Relaxed structures from a DFT study of the C11b MoSi2(110) / 7.1 Cl atoms per nm² / C11b MoSi2(110) junction

They can include metastable forms and reference structures, such as a clean host or a free molecule. Learned potentials proposed many of the starting structures, and made any amorphous part.

One of the parted halves (Cl2Mo20Si40), relaxed in r2SCAN with the first 24 atoms held:
62
Lattice="9.0347 0 0 4.4961 7.8366 0 0 0 38" pbc="T T F"
Si 1.114 0.645 6.5
Si 5.632 0.645 6.5
Mo 3.383 1.959 6.5
Mo 7.9 1.959 6.5
Si 5.651 3.273 6.5
Si 10.168 3.273 6.5
Si 3.362 4.564 6.5
Si 7.88 4.564 6.5
Mo 5.631 5.877 6.5
Mo 10.148 5.877 6.5
Si 7.899 7.191 6.5
Si 12.417 7.191 6.5
Mo 0 0 8.764
Mo 4.517 0 8.764
Si 2.268 1.314 8.764
Si 6.786 1.314 8.764
Si 4.497 2.604 8.764
Si 9.014 2.604 8.764
Mo 2.248 3.918 8.764
Mo 6.765 3.918 8.764
Si 4.516 5.232 8.764
Si 9.034 5.232 8.764
Si 6.745 6.523 8.764
Si 11.262 6.523 8.764
Si 5.639 0.646 11.03
Si 1.116 0.65 11.024
Mo 3.382 1.959 11.026
Mo 7.9 1.959 11.02
Si 5.648 3.268 11.024
Si 10.16 3.272 11.03
Si 3.365 4.568 11.023
Si 7.887 4.565 11.031
Mo 5.631 5.877 11.026
Mo 10.148 5.877 11.02
Si 7.897 7.186 11.023
Si 12.408 7.19 11.03
Mo 9.025 0.015 13.275
Si 2.269 1.316 13.296
Si 6.79 1.316 13.323
Si 4.496 2.603 13.296
Si 9.008 2.602 13.324
Mo 6.774 3.905 13.276
Mo 11.274 3.932 13.275
Si 4.517 5.234 13.295
Si 9.039 5.235 13.324
Si 6.744 6.521 13.296
Si 11.256 6.521 13.323
Mo 9.022 7.822 13.275
Mo 3.384 1.958 15.433
Mo 5.628 5.879 15.432
Si 1.125 0.607 15.544
Si 5.591 0.661 15.522
Si 5.642 3.312 15.546
Si 10.213 3.257 15.523
Si 3.372 4.524 15.544
Si 7.834 4.581 15.525
Si 7.888 7.229 15.544
Si 12.456 7.176 15.522
Mo 7.902 1.959 15.6
Mo 10.146 5.878 15.6
Cl 7.912 1.958 17.975
Cl 10.138 5.877 17.975

One of the parted halves (Cl3Mo20Si40), relaxed in r2SCAN with the first 24 atoms held:
63
Lattice="9.0347 0 0 4.4961 7.8366 0 0 0 38" pbc="T T F"
Mo 0 0 27.33
Mo 4.518 0 27.33
Si 2.269 1.314 27.33
Si 6.786 1.314 27.33
Si 4.497 2.605 27.33
Si 9.015 2.605 27.33
Mo 2.248 3.919 27.33
Mo 6.766 3.919 27.33
Si 4.517 5.232 27.33
Si 9.034 5.232 27.33
Si 6.745 6.523 27.33
Si 11.263 6.523 27.33
Si 1.115 0.646 29.594
Si 5.632 0.646 29.594
Mo 3.383 1.959 29.594
Mo 7.9 1.959 29.594
Si 5.651 3.273 29.594
Si 10.169 3.273 29.594
Si 3.363 4.564 29.594
Si 7.88 4.564 29.594
Mo 5.631 5.878 29.594
Mo 10.148 5.878 29.594
Si 7.899 7.192 29.594
Si 12.417 7.192 29.594
Cl 3.38 1.956 18.138
Cl 7.894 1.954 18.147
Cl 5.627 5.878 18.147
Si 5.624 0.599 20.549
Mo 3.382 1.96 20.503
Mo 7.899 1.959 20.532
Si 10.173 3.322 20.549
Si 3.316 4.583 20.548
Mo 5.628 5.879 20.532
Si 7.942 7.173 20.549
Si 1.103 0.64 20.585
Si 5.662 3.28 20.585
Si 7.88 4.566 20.569
Si 12.412 7.19 20.57
Mo 10.146 5.878 20.675
Mo 0.001 0.002 22.817
Mo 4.508 0.015 22.819
Si 2.274 1.319 22.776
Si 6.786 1.316 22.778
Si 4.491 2.602 22.776
Si 9.013 2.604 22.779
Mo 2.256 3.905 22.819
Mo 6.763 3.918 22.817
Si 4.517 5.233 22.779
Si 9.033 5.234 22.806
Si 6.743 6.524 22.778
Si 11.261 6.524 22.806
Si 1.119 0.649 25.064
Si 5.636 0.652 25.067
Mo 3.383 1.96 25.074
Mo 7.9 1.96 25.072
Si 5.646 3.271 25.064
Si 10.164 3.267 25.067
Si 3.37 4.565 25.067
Si 7.881 4.566 25.07
Mo 5.631 5.878 25.072
Mo 10.148 5.878 25.068
Si 7.892 7.192 25.067
Si 12.415 7.191 25.07

One of the parted halves (Cl3Mo20Si40), relaxed in r2SCAN with the first 24 atoms held:
63
Lattice="9.0347 0 0 4.4961 7.8366 0 0 0 38" pbc="T T F"
Si 1.114 0.645 6.5
Si 5.632 0.645 6.5
Mo 3.383 1.959 6.5
Mo 7.9 1.959 6.5
Si 5.651 3.273 6.5
Si 10.168 3.273 6.5
Si 3.362 4.564 6.5
Si 7.88 4.564 6.5
Mo 5.631 5.877 6.5
Mo 10.148 5.877 6.5
Si 7.899 7.191 6.5
Si 12.417 7.191 6.5
Mo 0 0 8.764
Mo 4.517 0 8.764
Si 2.268 1.314 8.764
Si 6.786 1.314 8.764
Si 4.497 2.604 8.764
Si 9.014 2.604 8.764
Mo 2.248 3.918 8.764
Mo 6.765 3.918 8.764
Si 4.516 5.232 8.764
Si 9.034 5.232 8.764
Si 6.745 6.523 8.764
Si 11.262 6.523 8.764
Si 5.636 0.649 11.03
Si 1.118 0.652 11.027
Mo 3.382 1.96 11.022
Mo 7.9 1.96 11.02
Si 5.647 3.267 11.027
Si 10.163 3.271 11.03
Si 3.364 4.565 11.024
Si 7.887 4.565 11.027
Mo 5.63 5.878 11.026
Mo 10.148 5.878 11.022
Si 7.897 7.191 11.023
Si 12.409 7.191 11.027
Mo 4.519 0.002 13.277
Mo 9.026 0.015 13.275
Si 2.268 1.316 13.316
Si 6.791 1.318 13.318
Si 4.496 2.604 13.316
Si 9.008 2.602 13.318
Mo 6.773 3.905 13.276
Mo 11.28 3.918 13.277
Si 4.516 5.233 13.288
Si 9.035 5.232 13.316
Si 6.744 6.523 13.288
Si 11.26 6.524 13.316
Mo 5.63 5.879 15.419
Si 1.108 0.599 15.545
Si 5.62 0.64 15.507
Si 5.656 3.322 15.545
Si 10.179 3.28 15.509
Si 3.364 4.566 15.524
Si 7.835 4.583 15.545
Si 7.896 7.191 15.524
Si 12.46 7.174 15.545
Mo 3.382 1.96 15.562
Mo 7.899 1.96 15.591
Mo 10.147 5.878 15.562
Cl 3.385 1.957 17.947
Cl 10.145 5.88 17.947
Cl 7.898 1.961 17.956

One of the parted halves (ClMo20Si40), relaxed in r2SCAN with the first 24 atoms held:
61
Lattice="9.0347 0 0 4.4961 7.8366 0 0 0 38" pbc="T T F"
Si 1.114 0.645 6.5
Si 5.632 0.645 6.5
Mo 3.383 1.959 6.5
Mo 7.9 1.959 6.5
Si 5.651 3.273 6.5
Si 10.168 3.273 6.5
Si 3.362 4.564 6.5
Si 7.88 4.564 6.5
Mo 5.631 5.877 6.5
Mo 10.148 5.877 6.5
Si 7.899 7.191 6.5
Si 12.417 7.191 6.5
Mo 0 0 8.764
Mo 4.517 0 8.764
Si 2.268 1.314 8.764
Si 6.786 1.314 8.764
Si 4.497 2.604 8.764
Si 9.014 2.604 8.764
Mo 2.248 3.918 8.764
Mo 6.765 3.918 8.764
Si 4.516 5.232 8.764
Si 9.034 5.232 8.764
Si 6.745 6.523 8.764
Si 11.262 6.523 8.764
Si 1.117 0.651 11.027
Si 5.64 0.65 11.031
Mo 3.383 1.959 11.02
Mo 7.9 1.959 11.019
Si 5.648 3.268 11.027
Si 10.16 3.269 11.031
Si 3.368 4.567 11.024
Si 7.886 4.564 11.027
Mo 5.631 5.878 11.025
Mo 10.148 5.878 11.02
Si 7.893 7.188 11.024
Si 12.411 7.192 11.027
Mo 4.518 0.001 13.266
Mo 9.024 0.018 13.279
Si 2.272 1.317 13.304
Si 6.791 1.317 13.327
Si 4.493 2.602 13.304
Si 9.009 2.602 13.327
Mo 2.247 3.919 13.266
Mo 6.775 3.901 13.279
Si 4.518 5.234 13.3
Si 9.038 5.234 13.304
Si 6.743 6.522 13.3
Si 11.258 6.521 13.304
Mo 5.63 5.878 15.438
Si 1.128 0.605 15.531
Si 5.595 0.625 15.527
Mo 3.382 1.96 15.455
Si 5.638 3.315 15.531
Si 10.204 3.295 15.527
Si 7.85 4.597 15.531
Mo 10.148 5.878 15.455
Si 12.446 7.16 15.531
Mo 7.9 1.959 15.623
Si 3.345 4.555 15.561
Si 7.916 7.202 15.561
Cl 7.9 1.959 18

One of the parted halves (Cl4Mo20Si40), relaxed in r2SCAN with the first 24 atoms held:
64
Lattice="9.0347 0 0 4.4961 7.8366 0 0 0 38" pbc="T T F"
Mo 0 0 27.33
Mo 4.518 0 27.33
Si 2.269 1.314 27.33
Si 6.786 1.314 27.33
Si 4.497 2.605 27.33
Si 9.015 2.605 27.33
Mo 2.248 3.919 27.33
Mo 6.766 3.919 27.33
Si 4.517 5.232 27.33
Si 9.034 5.232 27.33
Si 6.745 6.523 27.33
Si 11.263 6.523 27.33
Si 1.115 0.646 29.594
Si 5.632 0.646 29.594
Mo 3.383 1.959 29.594
Mo 7.9 1.959 29.594
Si 5.651 3.273 29.594
Si 10.169 3.273 29.594
Si 3.363 4.564 29.594
Si 7.88 4.564 29.594
Mo 5.631 5.878 29.594
Mo 10.148 5.878 29.594
Si 7.899 7.192 29.594
Si 12.417 7.192 29.594
Cl 3.572 2.037 18.162
Cl 5.597 5.782 18.155
Cl 10.125 5.786 18.154
Cl 9.083 1.235 18.426
Si 1.132 0.667 20.332
Si 5.718 3.245 20.526
Si 7.862 4.512 20.546
Mo 5.623 5.869 20.532
Mo 10.157 5.867 20.517
Si 5.648 0.66 20.557
Mo 3.398 1.965 20.554
Mo 7.916 1.972 20.635
Si 10.193 3.264 20.626
Si 3.365 4.536 20.605
Si 7.915 7.197 20.579
Si 12.403 7.161 20.638
Si 2.262 1.314 22.771
Si 6.784 1.317 22.793
Si 4.499 2.606 22.779
Si 9.003 2.599 22.798
Mo 6.755 3.936 22.82
Mo 11.283 3.925 22.834
Si 4.522 5.236 22.786
Si 9.03 5.236 22.776
Si 6.734 6.538 22.771
Si 11.255 6.52 22.808
Mo 4.5 7.827 22.818
Mo 9.015 7.835 22.814
Si 1.117 0.647 25.067
Si 5.633 0.65 25.071
Mo 3.38 1.958 25.072
Mo 7.897 1.964 25.077
Si 5.644 3.273 25.064
Si 10.163 3.272 25.07
Si 3.369 4.568 25.074
Si 7.882 4.571 25.06
Mo 5.632 5.878 25.08
Mo 10.147 5.88 25.077
Si 7.894 7.191 25.06
Si 12.42 7.194 25.053

One of the parted halves (Cl2Mo20Si40), relaxed in r2SCAN with the first 24 atoms held:
62
Lattice="9.0347 0 0 4.4961 7.8366 0 0 0 38" pbc="T T F"
Si 1.114 0.645 6.5
Si 5.632 0.645 6.5
Mo 3.383 1.959 6.5
Mo 7.9 1.959 6.5
Si 5.651 3.273 6.5
Si 10.168 3.273 6.5
Si 3.362 4.564 6.5
Si 7.88 4.564 6.5
Mo 5.631 5.877 6.5
Mo 10.148 5.877 6.5
Si 7.899 7.191 6.5
Si 12.417 7.191 6.5
Mo 0 0 8.764
Mo 4.517 0 8.764
Si 2.268 1.314 8.764
Si 6.786 1.314 8.764
Si 4.497 2.604 8.764
Si 9.014 2.604 8.764
Mo 2.248 3.918 8.764
Mo 6.765 3.918 8.764
Si 4.516 5.232 8.764
Si 9.034 5.232 8.764
Si 6.745 6.523 8.764
Si 11.262 6.523 8.764
Si 1.124 0.646 11.029
Si 5.635 0.65 11.023
Mo 3.384 1.959 11.02
Mo 7.902 1.959 11.026
Si 5.644 3.272 11.029
Si 10.168 3.268 11.023
Si 3.372 4.564 11.029
Si 7.883 4.568 11.023
Mo 5.632 5.877 11.02
Mo 10.15 5.877 11.026
Si 7.892 7.19 11.029
Si 12.415 7.186 11.023
Mo 4.511 0.013 13.274
Si 2.277 1.316 13.323
Si 6.789 1.314 13.295
Si 4.495 2.601 13.323
Si 9.017 2.602 13.295
Mo 2.261 3.903 13.274
Mo 6.759 3.932 13.274
Si 4.525 5.234 13.323
Si 9.037 5.233 13.295
Si 6.743 6.519 13.323
Si 11.265 6.521 13.294
Mo 4.509 7.822 13.274
Mo 7.904 1.958 15.43
Mo 10.152 5.876 15.43
Si 5.646 0.605 15.542
Si 1.075 0.658 15.523
Si 5.697 3.255 15.522
Si 10.162 3.311 15.542
Si 7.894 4.523 15.544
Si 3.324 4.579 15.522
Si 7.945 7.174 15.523
Si 12.411 7.228 15.543
Mo 3.387 1.959 15.599
Mo 5.635 5.875 15.598
Cl 3.395 1.97 17.973
Cl 5.629 5.867 17.974

One of the parted halves (Cl3Mo20Si40), relaxed in r2SCAN with the first 24 atoms held:
63
Lattice="9.0347 0 0 4.4961 7.8366 0 0 0 38" pbc="T T F"
Mo 0 0 27.33
Mo 4.518 0 27.33
Si 2.269 1.314 27.33
Si 6.786 1.314 27.33
Si 4.497 2.605 27.33
Si 9.015 2.605 27.33
Mo 2.248 3.919 27.33
Mo 6.766 3.919 27.33
Si 4.517 5.232 27.33
Si 9.034 5.232 27.33
Si 6.745 6.523 27.33
Si 11.263 6.523 27.33
Si 1.115 0.646 29.594
Si 5.632 0.646 29.594
Mo 3.383 1.959 29.594
Mo 7.9 1.959 29.594
Si 5.651 3.273 29.594
Si 10.169 3.273 29.594
Si 3.363 4.564 29.594
Si 7.88 4.564 29.594
Mo 5.631 5.878 29.594
Mo 10.148 5.878 29.594
Si 7.899 7.192 29.594
Si 12.417 7.192 29.594
Cl 3.389 1.965 18.147
Cl 7.904 1.955 18.138
Cl 10.14 5.874 18.147
Si 1.108 0.598 20.549
Mo 3.383 1.961 20.531
Mo 7.901 1.959 20.504
Si 5.658 3.321 20.548
Si 7.833 4.582 20.547
Mo 10.145 5.878 20.531
Si 12.458 7.173 20.549
Si 5.621 0.639 20.586
Si 10.179 3.279 20.587
Si 3.364 4.566 20.57
Si 7.896 7.19 20.57
Mo 5.629 5.879 20.675
Mo 4.518 0.002 22.817
Mo 9.025 0.015 22.818
Si 2.268 1.316 22.778
Si 6.791 1.317 22.776
Si 4.496 2.604 22.778
Si 9.008 2.601 22.777
Mo 6.773 3.905 22.818
Mo 11.28 3.918 22.817
Si 4.516 5.233 22.806
Si 9.034 5.233 22.778
Si 6.744 6.523 22.805
Si 11.259 6.524 22.778
Si 5.636 0.649 25.064
Si 1.118 0.652 25.067
Mo 3.382 1.96 25.072
Mo 7.9 1.96 25.074
Si 5.646 3.268 25.067
Si 10.163 3.271 25.064
Si 3.364 4.566 25.071
Si 7.887 4.565 25.067
Mo 5.631 5.878 25.067
Mo 10.148 5.878 25.072
Si 7.897 7.191 25.07
Si 12.409 7.191 25.066

One of the parted halves (Cl3Mo20Si40), relaxed in r2SCAN with the first 24 atoms held:
63
Lattice="9.0347 0 0 4.4961 7.8366 0 0 0 38" pbc="T T F"
Si 1.114 0.645 6.5
Si 5.632 0.645 6.5
Mo 3.383 1.959 6.5
Mo 7.9 1.959 6.5
Si 5.651 3.273 6.5
Si 10.168 3.273 6.5
Si 3.362 4.564 6.5
Si 7.88 4.564 6.5
Mo 5.631 5.877 6.5
Mo 10.148 5.877 6.5
Si 7.899 7.191 6.5
Si 12.417 7.191 6.5
Mo 0 0 8.764
Mo 4.517 0 8.764
Si 2.268 1.314 8.764
Si 6.786 1.314 8.764
Si 4.497 2.604 8.764
Si 9.014 2.604 8.764
Mo 2.248 3.918 8.764
Mo 6.765 3.918 8.764
Si 4.516 5.232 8.764
Si 9.034 5.232 8.764
Si 6.745 6.523 8.764
Si 11.262 6.523 8.764
Si 1.119 0.647 11.029
Si 5.636 0.651 11.027
Mo 3.383 1.958 11.02
Mo 7.9 1.959 11.022
Si 5.647 3.27 11.03
Si 10.165 3.266 11.027
Si 3.37 4.563 11.027
Si 7.882 4.564 11.023
Mo 5.631 5.877 11.022
Mo 10.149 5.877 11.026
Si 7.892 7.19 11.026
Si 12.415 7.19 11.023
Mo 0.003 0 13.277
Mo 4.51 0.013 13.275
Si 2.275 1.316 13.317
Si 6.787 1.314 13.315
Si 4.492 2.6 13.319
Si 9.015 2.602 13.316
Mo 2.258 3.903 13.275
Mo 6.764 3.916 13.278
Si 4.52 5.231 13.316
Si 9.035 5.231 13.289
Si 6.745 6.522 13.315
Si 11.263 6.521 13.288
Mo 10.149 5.875 15.419
Si 1.106 0.638 15.508
Si 5.627 0.595 15.545
Si 5.665 3.279 15.509
Si 10.176 3.318 15.545
Si 3.319 4.581 15.545
Si 7.883 4.563 15.526
Si 7.945 7.171 15.545
Si 12.414 7.187 15.523
Mo 3.385 1.958 15.591
Mo 7.902 1.956 15.562
Mo 5.631 5.877 15.562
Cl 7.896 1.951 17.947
Cl 5.627 5.873 17.947
Cl 3.389 1.96 17.956

One of the parted halves (Cl2Mo20Si40), relaxed in r2SCAN with the first 24 atoms held:
62
Lattice="9.0347 0 0 4.4961 7.8366 0 0 0 38" pbc="T T F"
Mo 0 0 27.33
Mo 4.518 0 27.33
Si 2.269 1.314 27.33
Si 6.786 1.314 27.33
Si 4.497 2.605 27.33
Si 9.015 2.605 27.33
Mo 2.248 3.919 27.33
Mo 6.766 3.919 27.33
Si 4.517 5.232 27.33
Si 9.034 5.232 27.33
Si 6.745 6.523 27.33
Si 11.263 6.523 27.33
Si 1.115 0.646 29.594
Si 5.632 0.646 29.594
Mo 3.383 1.959 29.594
Mo 7.9 1.959 29.594
Si 5.651 3.273 29.594
Si 10.169 3.273 29.594
Si 3.363 4.564 29.594
Si 7.88 4.564 29.594
Mo 5.631 5.878 29.594
Mo 10.148 5.878 29.594
Si 7.899 7.192 29.594
Si 12.417 7.192 29.594
Cl 7.903 1.96 18.119
Cl 10.148 5.877 18.119
Mo 7.902 1.959 20.494
Si 3.373 4.524 20.55
Mo 10.148 5.877 20.494
Si 1.126 0.606 20.551
Si 5.591 0.661 20.572
Si 5.642 3.312 20.55
Si 10.212 3.256 20.572
Si 7.838 4.58 20.572
Si 7.89 7.229 20.551
Si 12.459 7.175 20.572
Mo 3.384 1.958 20.662
Mo 5.631 5.877 20.662
Mo 9.026 0.014 22.819
Si 2.27 1.315 22.799
Si 6.792 1.316 22.771
Si 4.497 2.603 22.799
Si 9.01 2.602 22.771
Mo 6.776 3.904 22.819
Mo 11.274 3.932 22.819
Si 4.518 5.233 22.799
Si 9.04 5.234 22.771
Si 6.745 6.521 22.799
Si 11.258 6.52 22.771
Mo 9.024 7.822 22.819
Si 5.641 0.646 25.064
Si 1.117 0.65 25.071
Mo 3.383 1.959 25.068
Mo 7.901 1.959 25.074
Si 5.649 3.268 25.071
Si 10.161 3.272 25.064
Si 3.365 4.569 25.071
Si 7.889 4.565 25.064
Mo 5.631 5.877 25.068
Mo 10.149 5.877 25.074
Si 7.897 7.187 25.07
Si 12.409 7.19 25.064

One of the parted halves (ClMo20Si40), relaxed in r2SCAN with the first 24 atoms held:
61
Lattice="9.0347 0 0 4.4961 7.8366 0 0 0 38" pbc="T T F"
Si 1.114 0.645 6.5
Si 5.632 0.645 6.5
Mo 3.383 1.959 6.5
Mo 7.9 1.959 6.5
Si 5.651 3.273 6.5
Si 10.168 3.273 6.5
Si 3.362 4.564 6.5
Si 7.88 4.564 6.5
Mo 5.631 5.877 6.5
Mo 10.148 5.877 6.5
Si 7.899 7.191 6.5
Si 12.417 7.191 6.5
Mo 0 0 8.764
Mo 4.517 0 8.764
Si 2.268 1.314 8.764
Si 6.786 1.314 8.764
Si 4.497 2.604 8.764
Si 9.014 2.604 8.764
Mo 2.248 3.918 8.764
Mo 6.765 3.918 8.764
Si 4.516 5.232 8.764
Si 9.034 5.232 8.764
Si 6.745 6.523 8.764
Si 11.262 6.523 8.764
Si 1.12 0.649 11.024
Si 5.637 0.645 11.027
Mo 3.383 1.959 11.025
Mo 7.9 1.959 11.02
Si 5.645 3.27 11.024
Si 10.163 3.273 11.027
Si 3.365 4.569 11.027
Si 7.888 4.569 11.031
Mo 5.631 5.878 11.02
Mo 10.148 5.878 11.019
Si 7.896 7.186 11.027
Si 12.408 7.187 11.031
Mo -0.001 0 13.266
Si 2.27 1.315 13.3
Si 6.79 1.316 13.304
Si 4.495 2.604 13.3
Si 9.01 2.603 13.304
Mo 6.766 3.919 13.266
Mo 11.272 3.936 13.279
Si 4.52 5.235 13.304
Si 9.039 5.236 13.327
Si 6.741 6.521 13.304
Si 11.257 6.52 13.327
Mo 9.023 7.819 13.279
Mo 3.383 1.96 15.438
Si 5.602 0.678 15.531
Mo 7.9 1.96 15.455
Si 10.198 3.241 15.531
Si 3.376 4.522 15.531
Si 7.843 4.543 15.527
Mo 5.63 5.878 15.455
Si 7.886 7.233 15.531
Si 12.452 7.213 15.527
Si 1.097 0.636 15.561
Si 5.668 3.283 15.561
Mo 10.148 5.878 15.623
Cl 10.148 5.877 18

One of the parted halves (Cl4Mo20Si40), relaxed in r2SCAN with the first 24 atoms held:
64
Lattice="9.0347 0 0 4.4961 7.8366 0 0 0 38" pbc="T T F"
Mo 0 0 27.33
Mo 4.518 0 27.33
Si 2.269 1.314 27.33
Si 6.786 1.314 27.33
Si 4.497 2.605 27.33
Si 9.015 2.605 27.33
Mo 2.248 3.919 27.33
Mo 6.766 3.919 27.33
Si 4.517 5.232 27.33
Si 9.034 5.232 27.33
Si 6.745 6.523 27.33
Si 11.263 6.523 27.33
Si 1.115 0.646 29.594
Si 5.632 0.646 29.594
Mo 3.383 1.959 29.594
Mo 7.9 1.959 29.594
Si 5.651 3.273 29.594
Si 10.169 3.273 29.594
Si 3.363 4.564 29.594
Si 7.88 4.564 29.594
Mo 5.631 5.878 29.594
Mo 10.148 5.878 29.594
Si 7.899 7.192 29.594
Si 12.417 7.192 29.594
Cl 7.895 1.95 18.159
Cl 3.387 1.956 18.159
Cl 5.634 5.882 18.158
Cl 10.145 5.873 18.158
Mo 3.383 1.961 20.535
Mo 7.9 1.96 20.535
Mo 5.63 5.879 20.535
Mo 10.147 5.878 20.535
Si 1.101 0.638 20.57
Si 5.618 0.638 20.569
Si 5.665 3.281 20.569
Si 10.181 3.281 20.571
Si 3.349 4.556 20.57
Si 7.867 4.556 20.569
Si 7.913 7.198 20.57
Si 12.429 7.198 20.57
Mo 4.517 0.002 22.814
Mo 9.034 0.002 22.814
Si 2.269 1.316 22.784
Si 6.786 1.316 22.784
Si 4.495 2.606 22.785
Si 9.013 2.605 22.786
Mo 6.764 3.92 22.814
Mo 11.282 3.92 22.815
Si 4.517 5.235 22.786
Si 9.034 5.235 22.785
Si 6.743 6.524 22.785
Si 11.26 6.524 22.785
Si 1.118 0.649 25.068
Si 5.635 0.649 25.068
Mo 3.383 1.96 25.07
Mo 7.9 1.96 25.07
Si 5.647 3.272 25.068
Si 10.165 3.272 25.068
Si 3.366 4.567 25.068
Si 7.883 4.567 25.068
Mo 5.63 5.879 25.07
Mo 10.148 5.879 25.07
Si 7.895 7.191 25.068
Si 12.412 7.19 25.068
